Relaxed structures from a DFT study of a vacancy of B beside an adatom of H in free-standing monolayer h-BN

They can include metastable forms and reference structures, such as a clean host or a free molecule. Learned potentials proposed many of the starting structures, and made any amorphous part.

A slab (B80HN81), relaxed in r2SCAN+rVV10:
162
Lattice="22.4948 0 0 -11.2474 19.4811 0 0 0 16" pbc="T T F"
H 10.751 19.195 7.592
N 9.896 18.701 7.808
N 0.022 1.618 7.863
N -9.834 18.691 7.863
N 19.982 1.432 8.038
B 21.218 2.162 8.013
N 11.231 16.588 8.036
B 9.966 17.296 7.994
B 12.482 17.294 8.012
B 8.714 19.463 7.995
B 2.536 0.026 8.082
B 1.291 2.183 8.082
B 18.739 2.159 8.148
N -1.252 3.617 8.106
B 11.24 15.149 8.146
N -8.74 16.588 8.106
N 17.49 1.44 8.221
N 2.525 1.457 8.167
N 1.264 3.631 8.165
N 18.743 3.605 8.181
B 0.002 4.336 8.163
B 17.494 4.327 8.245
B 19.989 4.331 8.166
N -2.5 5.773 8.224
N 0.001 5.776 8.237
B 12.495 12.987 8.243
N -7.498 14.429 8.224
N 9.992 14.426 8.219
N 12.493 14.429 8.18
B 8.736 15.142 8.235
B 13.745 15.145 8.165
N -6.244 16.594 8.238
N 8.726 16.577 8.158
B -7.491 17.315 8.164
B 7.481 17.306 8.201
N 7.472 18.749 8.159
N -7.471 18.76 8.166
B 6.234 19.476 8.237
B 5.018 0.006 8.254
N 5.013 1.448 8.292
N 14.994 1.442 8.337
B 3.769 2.176 8.257
B 6.26 2.17 8.345
B 16.244 2.163 8.282
N 3.761 3.617 8.29
N 16.245 3.606 8.283
B 2.514 4.342 8.253
B 5.009 4.336 8.344
B 14.997 4.329 8.323
N 2.505 5.781 8.302
N 14.997 5.772 8.323
N 17.496 5.771 8.267
B -3.751 6.493 8.26
B -1.25 6.495 8.25
B 1.251 6.497 8.29
B 13.748 6.494 8.344
B 16.247 6.493 8.3
N -3.75 7.936 8.29
N -1.25 7.937 8.295
N 1.25 7.938 8.331
N 13.748 7.937 8.336
N 16.246 7.936 8.308
B -5 8.658 8.303
B -2.501 8.658 8.303
B -0.001 8.658 8.327
B 12.498 8.659 8.344
B 14.997 8.658 8.318
N -5 10.101 8.31
N -2.501 10.1 8.326
N 12.497 10.102 8.322
N 14.996 10.101 8.307
B -6.249 10.822 8.302
B -3.75 10.822 8.32
B -1.252 10.822 8.349
B 11.247 10.823 8.321
B 13.746 10.823 8.299
N -6.249 12.265 8.289
N -3.75 12.265 8.326
N 8.746 12.264 8.335
N 11.246 12.265 8.282
N 13.746 12.266 8.266
B -7.499 12.986 8.259
B -5 12.986 8.303
B -2.501 12.986 8.349
B 7.494 12.983 8.349
B 9.995 12.986 8.28
N -4.999 14.429 8.295
N 7.49 14.423 8.317
B 6.241 15.146 8.336
B -6.248 15.15 8.25
B -3.749 15.151 8.327
N -3.748 16.594 8.331
N 6.236 16.587 8.301
B -4.995 17.316 8.291
B 4.99 17.312 8.337
N -4.988 18.76 8.303
N 4.988 18.756 8.319
B 7.506 0.002 8.351
B 10 0 8.396
B 12.496 0 8.397
B 14.991 -0.002 8.351
N 7.506 1.445 8.367
N 10.001 1.444 8.4
N 12.498 1.443 8.392
B 8.754 2.167 8.391
B 11.25 2.166 8.398
B 13.747 2.164 8.364
N 6.257 3.612 8.367
N 8.753 3.61 8.399
N 11.25 3.609 8.395
N 13.748 3.608 8.357
B 7.505 4.333 8.391
B 10.002 4.331 8.399
B 12.499 4.33 8.375
N 5.004 5.778 8.366
N 7.503 5.775 8.398
N 10.001 5.774 8.396
N 12.499 5.773 8.368
B 3.755 6.5 8.35
B 6.254 6.498 8.39
B 8.752 6.496 8.398
B 11.25 6.495 8.379
N 3.751 7.94 8.375
N 6.251 7.939 8.399
N 8.75 7.939 8.393
N 11.249 7.938 8.368
B 2.499 8.659 8.366
B 5.001 8.66 8.394
B 7.501 8.66 8.396
B 10 8.66 8.374
N -0.002 10.1 8.355
N 2.498 10.101 8.387
N 4.998 10.101 8.403
N 7.499 10.102 8.39
N 9.998 10.102 8.355
B 1.248 10.822 8.38
B 3.747 10.822 8.401
B 6.248 10.822 8.395
B 8.748 10.823 8.362
N -1.252 12.264 8.364
N 1.247 12.264 8.395
N 3.745 12.264 8.406
N 6.245 12.263 8.387
B -0.003 12.986 8.386
B 2.496 12.985 8.405
B 4.995 12.984 8.395
N -2.501 14.429 8.355
N -0.003 14.428 8.395
N 2.495 14.428 8.408
N 4.992 14.426 8.383
B 1.246 15.15 8.405
B 3.744 15.149 8.394
B -1.252 15.15 8.381
N -1.251 16.594 8.388
N 1.246 16.593 8.407
N 3.742 16.591 8.384
B -2.498 17.316 8.367
B -0.002 17.315 8.402
B 2.495 17.315 8.396
N -2.496 18.759 8.377
N 0 18.759 8.404
N 2.495 18.758 8.388

A slab (B80HN81), relaxed in rev-vdW-DF2:
162
Lattice="22.5838 0 0 -11.2919 19.5581 0 0 0 16" pbc="T T F"
H 10.8 19.268 7.601
N 9.926 18.772 7.769
B 9.998 17.367 7.994
N -9.9 18.806 8.026
B 8.744 19.536 7.98
N 20.066 1.43 8.078
N 8.754 16.642 8.135
N 11.272 16.666 8.083
B 12.52 17.393 8.114
N 7.495 18.82 8.117
B 2.54 0.034 8.22
N 17.558 1.443 8.18
B 21.318 2.139 8.203
B 16.308 2.17 8.24
B 18.817 2.162 8.152
N -1.247 3.612 8.243
N 18.821 3.612 8.211
B 17.567 4.34 8.242
B 20.076 4.334 8.238
B 12.543 13.045 8.243
N -7.532 14.495 8.237
N 10.029 14.488 8.21
N 12.54 14.495 8.202
B 8.767 15.203 8.213
B 11.281 15.218 8.167
B 13.794 15.219 8.2
N -8.783 16.671 8.18
N 6.254 16.65 8.245
B -7.525 17.392 8.232
B 7.504 17.373 8.158
B 6.254 19.551 8.189
B 5.039 0.011 8.31
B 12.544 0 8.35
N 12.548 1.449 8.348
N 15.053 1.447 8.285
N 2.547 1.469 8.314
N 5.04 1.458 8.346
B 1.293 2.176 8.33
B 13.802 2.173 8.318
N 1.27 3.637 8.339
N 13.804 3.622 8.316
N 16.311 3.619 8.253
B 0.005 4.341 8.303
B 12.551 4.348 8.341
B 15.058 4.346 8.289
N -2.505 5.786 8.266
N 0.003 5.791 8.314
N 12.551 5.797 8.337
N 15.059 5.795 8.294
N 17.568 5.79 8.264
B -3.761 6.513 8.27
B -1.253 6.514 8.295
B 1.257 6.518 8.347
B 13.805 6.521 8.314
B 16.313 6.517 8.281
N -3.763 7.963 8.283
N -1.255 7.963 8.309
N 11.296 7.972 8.341
N 13.804 7.97 8.308
N 16.312 7.967 8.285
B -5.017 8.69 8.284
B -2.509 8.689 8.299
B -0.001 8.689 8.334
B 10.041 8.697 8.35
B 12.549 8.696 8.317
B 15.058 8.694 8.292
N -5.02 10.14 8.287
N -2.511 10.138 8.308
N -0.003 10.138 8.34
N 10.039 10.145 8.33
N 12.548 10.145 8.299
N 15.056 10.144 8.283
B -6.274 10.867 8.281
B -3.766 10.864 8.298
B -1.257 10.862 8.327
B 8.783 10.868 8.334
B 11.292 10.87 8.3
B 13.801 10.87 8.28
N -6.276 12.318 8.273
N -3.767 12.314 8.302
N -1.259 12.311 8.334
N 6.268 12.311 8.347
N 8.78 12.315 8.306
N 11.29 12.318 8.268
N 13.798 12.32 8.257
B -7.531 13.044 8.254
B -5.021 13.04 8.287
B -2.513 13.037 8.321
B -0.005 13.036 8.349
B 5.012 13.034 8.35
B 7.522 13.034 8.313
B 10.033 13.041 8.263
N -5.022 14.489 8.289
N -2.513 14.486 8.329
N 5.008 14.481 8.331
N 7.516 14.48 8.279
B -6.275 15.215 8.265
B -3.766 15.212 8.315
B -1.258 15.21 8.347
B 3.755 15.207 8.338
B 6.261 15.204 8.286
N -6.272 16.664 8.273
N -3.764 16.661 8.327
N 3.753 16.655 8.324
B -5.016 17.387 8.31
B -2.509 17.385 8.349
B 2.502 17.382 8.34
B 5.004 17.379 8.277
N -7.501 18.84 8.255
N -5.007 18.836 8.329
N 2.503 18.831 8.332
N 5.003 18.828 8.26
B 3.755 19.556 8.294
B 7.538 0.004 8.357
B 10.041 0.001 8.37
N 7.54 1.453 8.375
N 10.043 1.45 8.377
N 0.027 1.567 8.369
B 3.793 2.189 8.351
B 6.291 2.182 8.375
B 8.793 2.178 8.383
B 11.297 2.175 8.365
N 3.782 3.634 8.383
N 6.287 3.63 8.394
N 8.792 3.626 8.39
N 11.297 3.624 8.364
B 2.526 4.355 8.368
B 5.034 4.356 8.394
B 7.539 4.353 8.396
B 10.045 4.351 8.378
N 2.516 5.801 8.371
N 5.028 5.803 8.399
N 7.536 5.801 8.398
N 10.044 5.799 8.375
B 3.771 6.524 8.386
B 6.282 6.526 8.398
B 8.79 6.525 8.384
B 11.297 6.523 8.352
N 1.255 7.966 8.352
N 3.766 7.971 8.384
N 6.278 7.973 8.391
N 8.787 7.973 8.374
B 2.509 8.691 8.369
B 5.021 8.694 8.386
B 7.532 8.696 8.377
N 2.507 10.139 8.369
N 5.017 10.141 8.378
N 7.529 10.143 8.362
B 1.251 10.862 8.356
B 3.761 10.863 8.372
B 6.272 10.865 8.364
N 1.249 12.311 8.358
N 3.758 12.311 8.365
B 2.503 13.035 8.361
N -0.005 14.484 8.354
N 2.501 14.483 8.356
B 1.248 15.209 8.357
N -1.257 16.659 8.356
N 1.248 16.657 8.357
B -0.003 17.384 8.36
N -2.505 18.834 8.363
N -0.001 18.833 8.364

A slab (B80HN81, charge -1, net moment 1 μB), relaxed in rev-vdW-DF2:
162
Lattice="22.5838 0 0 -11.2919 19.5581 0 0 0 16" pbc="T T F"
B 7.532 0.001 7.743
B 10.038 0 7.742
N 10.042 1.449 7.741
N 7.539 1.451 7.736
B 6.28 2.176 7.743
B 8.787 2.175 7.735
N 6.284 3.628 7.735
N 8.79 3.625 7.735
B 7.533 4.349 7.733
B 10.042 4.348 7.747
B 5.024 4.351 7.744
N 5.026 5.803 7.737
N 7.534 5.8 7.735
B 3.767 6.523 7.744
B 6.277 6.523 7.736
B 8.787 6.523 7.747
N 3.766 7.973 7.739
N 6.276 7.973 7.742
B 2.508 8.692 7.744
B 5.019 8.694 7.743
N -0.003 10.141 7.748
N 2.506 10.141 7.742
B 1.251 10.863 7.744
N -1.258 12.312 7.746
N 1.249 12.312 7.744
B -0.005 13.036 7.744
N -2.511 14.485 7.748
N -0.005 14.484 7.744
B -1.259 15.21 7.743
N -1.257 16.658 7.741
B -2.511 17.384 7.743
N -2.504 18.833 7.738
B 5.027 0.004 7.783
B 12.544 -0.002 7.774
N 12.547 1.448 7.776
N 15.053 1.446 7.84
N 2.542 1.468 7.832
N 5.038 1.455 7.766
B 3.774 2.179 7.786
B 11.295 2.173 7.757
B 13.804 2.171 7.805
N 1.272 3.643 7.826
N 3.779 3.635 7.766
N 11.297 3.623 7.759
N 13.804 3.621 7.801
B 0.007 4.338 7.839
B 12.552 4.346 7.779
B 15.063 4.343 7.82
B 2.517 4.352 7.783
N -2.506 5.792 7.832
N 0.003 5.798 7.802
N 2.516 5.806 7.762
N 10.043 5.798 7.753
N 12.551 5.796 7.779
N 15.059 5.794 7.808
N 17.569 5.791 7.83
B -3.757 6.512 7.82
B -1.251 6.514 7.805
B 1.256 6.518 7.772
B 11.296 6.522 7.769
B 13.806 6.52 7.793
B 16.317 6.516 7.813
N -3.763 7.966 7.796
N -1.255 7.968 7.779
N 1.254 7.971 7.754
N 8.786 7.972 7.759
N 11.295 7.971 7.78
N 13.804 7.97 7.794
N 16.312 7.967 7.8
B -5.016 8.691 7.793
B -2.508 8.689 7.78
B -0.001 8.69 7.76
B 7.53 8.695 7.758
B 10.04 8.697 7.779
B 12.55 8.697 7.794
B 15.059 8.694 7.798
N -5.019 10.141 7.784
N -2.511 10.14 7.765
N 5.016 10.141 7.752
N 7.527 10.142 7.777
N 10.038 10.144 7.802
N 12.547 10.145 7.809
N 15.056 10.144 7.801
B -6.274 10.869 7.794
B -3.765 10.865 7.771
B -1.257 10.863 7.753
B 3.76 10.863 7.751
B 6.27 10.864 7.775
B 8.782 10.869 7.806
B 11.292 10.873 7.822
B 13.801 10.873 7.814
N -6.275 12.316 7.796
N -3.766 12.313 7.765
N 3.756 12.31 7.763
N 6.265 12.309 7.8
N 8.778 12.313 7.842
N 13.799 12.32 7.831
B -7.531 13.048 7.821
B -5.021 13.041 7.78
B -2.513 13.038 7.752
B 2.503 13.035 7.758
B 5.011 13.034 7.793
B 7.52 13.034 7.842
N -7.529 14.492 7.833
N -5.019 14.487 7.778
N 2.5 14.482 7.768
N 5.004 14.479 7.82
B -6.276 15.218 7.805
B -3.767 15.212 7.759
B 1.248 15.208 7.757
B 3.754 15.206 7.802
N -6.269 16.662 7.802
N -3.762 16.659 7.753
N 1.247 16.656 7.763
N 3.749 16.653 7.819
B -7.531 17.395 7.84
B -5.019 17.387 7.771
B -0.004 17.383 7.75
B 2.501 17.381 7.793
N -7.501 18.839 7.826
N -5.005 18.834 7.761
N -0.001 18.832 7.752
N 2.5 18.83 7.799
B 3.756 19.554 7.84
B 2.511 0.012 7.867
N 17.559 1.442 7.932
N 0.038 1.519 7.937
B 1.267 2.168 7.865
B 16.315 2.167 7.875
N -1.249 3.619 7.89
N 16.313 3.619 7.853
N 18.823 3.614 7.894
B -2.497 4.333 7.875
B 17.576 4.337 7.859
N 11.29 12.318 7.856
B 10.034 13.046 7.878
B 12.543 13.053 7.862
N 7.51 14.474 7.885
N 10.029 14.486 7.936
N 12.542 14.495 7.897
B -8.788 15.23 7.877
B 6.26 15.203 7.873
B 8.766 15.202 7.946
N 6.249 16.647 7.913
N -8.782 16.667 7.892
B 5.004 17.378 7.873
N -9.959 18.833 7.941
N 4.998 18.825 7.883
B 6.256 19.549 7.944
N 20.071 1.433 8.024
B -1.223 2.135 7.955
B 18.834 2.157 7.952
B 11.285 15.232 7.955
N 8.747 16.633 8.019
N 11.276 16.666 8.027
B -10.054 17.432 7.958
B 7.505 17.372 7.991
N 7.486 18.817 8.018
B 10.002 17.369 8.114
B 8.751 19.536 8.112
N 9.925 18.769 8.267
H 10.817 19.283 8.267

A slab (B80HN81, charge -2), relaxed in rev-vdW-DF2:
162
Lattice="22.5838 0 0 -11.2919 19.5581 0 0 0 16" pbc="T T F"
N -9.972 18.815 7.426
B -10.011 17.45 7.607
N 11.293 16.666 7.693
N 11.292 12.315 7.85
B 10.039 13.053 7.848
B 12.548 13.054 7.838
N 10.035 14.488 7.819
N 12.55 14.486 7.785
B -8.776 15.224 7.824
B 11.296 15.245 7.759
N -8.761 16.644 7.79
B 10.04 17.398 7.848
B -8.832 19.531 7.755
B 10.036 8.695 7.947
N 7.527 10.141 7.929
N 10.037 10.141 7.912
N 12.547 10.141 7.924
B 6.272 10.867 7.937
B 8.782 10.871 7.905
B 11.292 10.874 7.894
B 13.802 10.872 7.926
N 6.27 12.313 7.93
N 8.781 12.314 7.881
N 13.804 12.314 7.888
B -7.525 13.043 7.911
B 7.527 13.042 7.903
N -7.517 14.479 7.892
N 7.52 14.482 7.905
B -6.27 15.213 7.929
B 8.781 15.218 7.866
N 8.768 16.648 7.897
N -6.258 16.652 7.926
B -7.528 17.388 7.863
N -7.508 18.826 7.887
N 2.495 1.441 8.001
N 5.016 1.445 7.966
N 7.528 1.446 8.007
N 10.037 1.447 8.043
B 3.723 2.149 8.002
B 6.254 2.163 7.991
B 8.774 2.168 8.023
N 3.76 3.622 8.041
N 6.27 3.62 8.004
N 8.781 3.62 8.016
N 11.291 3.621 8.049
B 5.001 4.335 8.016
B 7.517 4.34 8.004
B 10.032 4.343 8.023
N 2.51 5.808 8.027
N 5.016 5.796 8.003
N 7.526 5.794 7.993
N 10.036 5.794 8.004
N 12.546 5.795 8.037
B 1.253 6.521 8.04
B 3.758 6.518 8.004
B 6.265 6.515 7.987
B 8.777 6.517 7.985
B 11.291 6.519 8.004
B 13.804 6.518 8.041
N -1.254 7.979 8.044
N 1.255 7.979 8.014
N 3.764 7.974 7.986
N 6.272 7.969 7.968
N 8.781 7.968 7.96
N 11.291 7.968 7.971
N 13.801 7.968 8.004
N 16.311 7.969 8.041
B -5.016 8.693 8.035
B -2.507 8.694 8.039
B 0.001 8.695 8.021
B 2.508 8.694 7.993
B 5.016 8.692 7.969
B 7.525 8.692 7.951
B 12.547 8.695 7.966
B 15.058 8.694 8.004
N -5.016 10.142 8.006
N -2.508 10.146 8.018
N 0.001 10.148 8.007
N 2.509 10.146 7.984
N 5.017 10.143 7.956
N 15.057 10.141 7.968
B -6.271 10.868 7.976
B -3.762 10.867 8.007
B -1.253 10.867 8.011
B 1.255 10.867 7.996
B 3.763 10.867 7.969
N -6.268 12.311 7.954
N -3.759 12.314 7.997
N -1.252 12.316 8.009
N 1.255 12.317 7.998
N 3.762 12.315 7.971
B -5.016 13.04 7.974
B -2.507 13.039 8.006
B 0.001 13.039 8.009
B 2.51 13.04 7.992
B 5.018 13.04 7.956
N -5.009 14.482 7.969
N -2.503 14.485 8.01
N 0.002 14.487 8.02
N 2.508 14.486 8.009
N 5.013 14.485 7.973
B -3.761 15.211 7.994
B -1.253 15.211 8.022
B 1.255 15.212 8.026
B 3.764 15.212 8.008
B 6.273 15.214 7.959
N -3.754 16.655 8
N -1.25 16.658 8.033
N 1.254 16.659 8.045
N 3.759 16.657 8.041
N 6.264 16.655 8.006
B -5.018 17.382 7.972
B -2.509 17.383 8.022
B 0.001 17.384 8.047
B 7.532 17.387 8.005
N -5.008 18.828 7.984
N -2.504 18.83 8.027
N 9.972 18.796 8.004
H 10.886 19.325 8.003
B -6.285 19.548 7.953
B -3.769 19.553 8.007
B -1.256 19.556 8.044
B 12.547 -0.002 8.076
N 12.546 1.447 8.082
N 15.055 1.447 8.128
B 11.29 2.17 8.059
B 13.806 2.17 8.103
N 1.258 3.643 8.119
N 13.801 3.621 8.096
B 0.003 4.344 8.145
B 2.495 4.341 8.054
B 12.548 4.344 8.061
B 15.063 4.342 8.113
N -2.511 5.809 8.117
N 0 5.813 8.084
N 15.056 5.795 8.083
N 17.566 5.798 8.119
B -3.758 6.52 8.098
B -1.252 6.522 8.082
B 16.317 6.517 8.081
N -3.764 7.975 8.057
B 2.51 17.384 8.058
B 5.02 17.384 8.054
N 0.001 18.832 8.058
N 2.506 18.831 8.083
N 5.01 18.829 8.106
N 7.51 18.827 8.112
B 3.766 19.555 8.108
B 6.278 19.554 8.143
N 17.565 1.446 8.189
B 1.207 2.143 8.247
B 16.323 2.167 8.16
B 18.85 2.16 8.247
N -1.258 3.649 8.216
N 16.311 3.622 8.157
N 18.82 3.626 8.222
B -2.495 4.346 8.183
B 17.579 4.339 8.169
B 8.795 19.554 8.159
N 20.08 1.447 8.313
B -1.185 2.163 8.397
N 0.016 1.514 8.574
